Relaxed surfaces of CdIn2Te4 (I-4)

Miller indices refer to the conventional cell with roughly a = 6.3 Å, c = 12.6 Å. A slab's termination, or an adsorbate's site, needn't be the most stable one. Unless it was free, the lattice is the bulk crystal's, which may come from another functional.

A (101) slab (3 Cd, 6 In and 12 Te atoms), relaxed in r2SCAN with the first 9 atoms held:
21
Lattice="6.3615 0 0 -3.1808 7.0474 0 0 0 30.0952" pbc="T T F"
Te -1.445 3.314 11.552
Te 1.704 6.488 12.867
Cd 3.181 4.176 13.642
Te 1.445 1.982 14.187
In 0 6.982 15.061
Te -1.704 4.921 15.964
In 0 2.741 16.481
Te 4.916 0.443 17.228
Te 1.704 3.616 18.543
Te 4.726 2.233 7.031
Cd 5.996 0.336 8.495
Te 1.482 4.898 8.489
In 3.279 2.842 9.244
Te 1.601 0.826 10.42
In -0.009 5.576 10.758
Cd 3.231 1.376 19.284
Te -1.58 6.099 19.764
In 0.075 4.001 20.799
In 2.831 6.64 21.594
Te 4.655 2.006 21.732
Te 1.603 4.686 23.02

A (100) slab (4 Cd, 8 In and 16 Te atoms), relaxed in r2SCAN:
28
Lattice="6.3615 0 0 0 12.5776 0 0 0 27.3929" pbc="T T F"
Te 4.686 1.421 7.006
Te 1.666 4.844 7.129
In 3.215 3.058 8.582
Cd 5.989 0.533 9.197
In 0.399 5.766 9.314
Te 1.654 8.032 10.349
Te 4.67 10.872 10.383
Te 4.752 4.479 10.629
Te 1.599 1.831 10.655
Cd 3.201 6.353 12.102
In 3.154 12.556 12.069
In 6.343 9.449 12.152
Te 4.884 1.698 13.522
Te 1.446 4.607 13.567
Te 1.735 10.895 13.826
Te 4.658 7.987 13.871
In 3.199 3.16 15.241
Cd 6.341 0.064 15.291
In 0.026 6.267 15.324
Te 1.582 8.12 16.738
Te 4.791 10.768 16.764
Te 1.526 1.743 17.044
Te 4.872 4.583 17.01
In 2.782 12.055 18.079
Cd 3.554 6.822 18.195
In 6.328 9.346 18.811
Te 1.515 11.133 20.264
Te 4.856 7.709 20.387

A (101) slab (3 Cd, 6 In and 12 Te atoms), relaxed in r2SCAN with the first 11 atoms held:
21
Lattice="6.3615 0 0 -3.1808 7.0474 0 0 0 30.8655" pbc="T T F"
Te 1.704 6.488 11.547
Cd 3.181 4.176 12.322
Te 1.445 1.982 12.867
In 0 6.982 13.741
Te -1.704 4.921 14.644
In 0 2.741 15.16
Te 4.916 0.443 15.908
Te 1.704 3.616 17.223
Cd 3.181 1.305 17.999
Te -1.735 6.158 18.543
In 0 4.111 19.418
Te 1.686 5.004 7.336
Te 1.388 0.581 8.577
In 2.761 2.906 8.678
In -0.036 5.661 9.41
Te -1.372 3.289 10.32
Te 4.619 2.071 20.362
In -3.096 7.021 20.836
Te 1.768 4.656 21.606
Cd 0.001 6.395 22.599
Te 1.1 0.757 23.306

A (110) slab (3 Cd, 6 In and 12 Te atoms), relaxed in r2SCAN with the first 7 atoms held:
21
Lattice="7.732 0 0 -2.498 7.3173 0 0 0 25.8306" pbc="T T F"
Te 3.903 2.514 11.688
In -1.249 3.659 11.71
Te -0.999 6.47 11.732
Te 2.545 6.502 13.776
In 0 0 13.959
Cd 2.617 3.659 13.959
Te -0.097 2.808 14.142
Te -1.245 6.192 7.041
Te 4.08 2.84 7.215
In 3.408 0.262 7.785
Te -0.052 2.833 9.321
Cd -2.451 7.285 9.274
In 2.629 3.698 9.394
Te 2.6 6.473 9.774
In 3.846 0.051 16.155
Te 4.151 2.869 16.31
Te -1.213 6.182 16.256
Cd 7.55 0.391 18.017
In 2.199 3.774 18.015
Te 2.505 6.511 18.623
Te 0.148 2.724 19.371

A (103) slab (4 Cd, 8 In and 16 Te atoms), relaxed in r2SCAN with the first 12 atoms held:
28
Lattice="6.3615 0 0 -3.1808 11.4282 0 0 0 27.5995" pbc="T T F"
In 3.181 4.265 11.183
Te 1.477 6.415 11.817
In 3.181 8.652 12.058
Te 1.445 10.862 12.316
Cd 0 1.61 12.933
Te 4.885 4.001 13.408
Te -1.445 8.017 14.191
In 0 10.382 14.683
Te 1.477 1.103 15.318
In 3.181 3.34 15.559
Te 1.445 5.551 15.816
Cd 3.181 7.726 16.434
Te 1.564 7.26 7.011
Te 4.905 0.427 7.462
In 2.741 9.388 8.12
Te 4.616 4.693 8.763
In -0.325 2.324 9.028
Cd 0.101 6.866 9.342
Te -1.486 9.283 9.893
Te 1.813 1.817 10.69
Te 1.732 10.159 16.889
Te 4.934 2.732 17.658
In 0.08 5.095 18.296
In -0.393 9.65 18.641
Te -1.745 7.234 18.84
Cd 2.738 2.53 19.461
Te 1.626 0.101 20.115
Te 1.619 4.794 20.502
